Relaxed surfaces of RbInTe2 (I4/mcm)

Miller indices refer to the conventional cell with roughly a = 8.7 Å, c = 7.5 Å. A slab's termination, or an adsorbate's site, needn't be the most stable one. Unless it was free, the lattice is the bulk crystal's, which may come from another functional.

A (110) slab (6 In, 6 Rb and 12 Te atoms), relaxed in r2SCAN+rVV10:
24
Lattice="7.2473 0 0 -3.4798 6.3573 0 0 0 34.604" pbc="T T F"
Rb 0.942 1.589 8.21
Te 4.566 1.589 8.902
In 5.486 3.183 11.065
Te 1.027 3.679 11.06
Te -2.623 5.857 11.06
In 0.166 6.353 11.065
Te 4.566 1.589 13.204
Rb 0.942 1.589 14.177
Rb 2.826 4.768 14.181
Te -0.798 4.768 15.161
In 3.623 0 17.302
Te 6.406 0.497 17.302
Te 2.725 2.681 17.302
In -1.739 3.179 17.302
Te -0.798 4.768 19.443
Rb 0.942 1.589 20.427
Rb 2.826 4.768 20.423
Te 4.566 1.589 21.4
In 5.486 3.183 23.539
Te 1.027 3.679 23.544
Te -2.623 5.857 23.544
In 0.166 6.353 23.539
Te 4.566 1.589 25.702
Rb 0.942 1.589 26.394

A (110) slab (6 In, 6 Rb and 12 Te atoms), relaxed in r2SCAN+rVV10 with the first 11 atoms held:
24
Lattice="7.2473 0 0 -3.4798 6.3573 0 0 0 33.6282" pbc="T T F"
Te 4.566 1.589 13.209
Rb 0.942 1.589 14.185
Rb 2.826 4.768 14.185
Te -0.798 4.768 15.161
In 3.624 0 17.302
Te 6.408 0.498 17.302
Te 2.723 2.681 17.302
In -1.74 3.179 17.302
Te -0.798 4.768 19.444
Rb 0.942 1.589 20.419
Rb 2.826 4.768 20.419
Rb 0.942 1.589 8.217
Rb 2.826 4.768 8.217
Te 4.566 1.589 8.681
Te 1.068 3.662 11.035
Te -2.664 5.874 11.035
In 3.637 0.022 11.06
In 5.494 3.156 11.06
Te 4.566 1.589 21.261
In -1.738 3.182 23.456
Te 1.036 3.681 23.488
Te -2.632 5.855 23.488
In 0.142 6.354 23.456
Te 4.566 1.589 25.523

A (100) slab (6 In, 6 Rb and 12 Te atoms), relaxed in r2SCAN+rVV10:
24
Lattice="7.3898 0 0 0 8.8172 0 0 0 27.7457" pbc="T T F"
Te 3.695 2.899 7.926
Te 0 5.918 7.926
In 1.847 4.409 9.411
In 5.542 4.409 9.411
Rb 1.847 0 9.514
Rb 5.542 0 9.514
Te 0 2.88 10.94
Te 3.695 5.937 10.94
Te 3.695 1.519 12.365
Te 0 7.298 12.365
In 1.847 0 13.873
In 5.542 0 13.873
Rb 1.847 4.409 13.873
Rb 5.542 4.409 13.873
Te 0 1.519 15.381
Te 3.695 7.298 15.381
Te 3.695 2.88 16.806
Te 0 5.937 16.806
Rb 1.847 0 18.232
Rb 5.542 0 18.232
In 1.847 4.409 18.334
In 5.542 4.409 18.334
Te 0 2.899 19.82
Te 3.695 5.918 19.82

A (211) slab (6 In, 6 Rb and 12 Te atoms), relaxed in r2SCAN+rVV10:
24
Lattice="7.2473 0 0 -1.596 11.3932 0 0 0 24.5972" pbc="T T F"
Rb 3.027 7.681 7.87
Te 0.77 1.248 8.213
In 3.392 1.953 8.692
Te 4.521 4.352 8.66
Te -0.736 7.928 8.798
Te 2.901 10.914 9.458
Rb 0.894 4.789 9.676
In 0.108 10.449 9.702
Rb 6.297 2.135 11.413
In 5.54 7.751 11.468
Te 2.74 7.39 11.653
Te 2.682 2.629 12.22
Te -0.798 10.267 12.377
Te 6.391 5.506 12.944
In 3.591 5.145 13.129
Rb 2.834 10.761 13.184
In 1.776 2.447 14.895
Rb 0.989 8.107 14.921
Te 6.23 1.982 15.139
Te 2.62 4.967 15.799
Te 4.61 8.544 15.937
In -1.508 10.943 15.905
Te 2.71 0.254 16.384
Rb 6.104 5.215 16.727

A (301) slab (8 In, 8 Rb and 16 Te atoms), relaxed in r2SCAN+rVV10:
32
Lattice="8.8172 0 0 -4.4086 11.9292 0 0 0 26.9071" pbc="T T F"
Te 7.228 1.058 7.961
Rb 4.392 3.912 8.52
Te -2.89 9.51 9.216
Te -1.452 5.759 9.294
In -0.673 3.24 9.383
In 4.437 11.753 9.95
Rb -0.022 11.901 10.052
Te 1.526 2.153 10.707
Te 2.837 6.185 10.748
Rb -0.025 8.388 11.425
In 4.477 8.399 11.352
Te 5.872 2.733 12.022
Te 2.894 10.657 12.051
Rb -0.024 5.019 12.833
In 4.399 5.033 12.77
Te -1.519 11.162 13.39
Te 5.928 7.284 13.517
Rb 0.024 1.498 14.074
In 4.419 1.484 14.137
Te 2.946 3.784 14.885
Te 1.514 7.789 14.857
Rb 4.434 10.058 15.482
In -0.068 10.048 15.556
Te 5.98 0.332 16.159
Te -1.526 4.364 16.2
Rb 4.431 6.546 16.855
In -0.028 6.693 16.957
In 0.673 3.277 17.524
Te 1.452 0.758 17.613
Te -1.519 8.936 17.691
Rb 4.425 2.605 18.387
Te 1.589 5.459 18.946
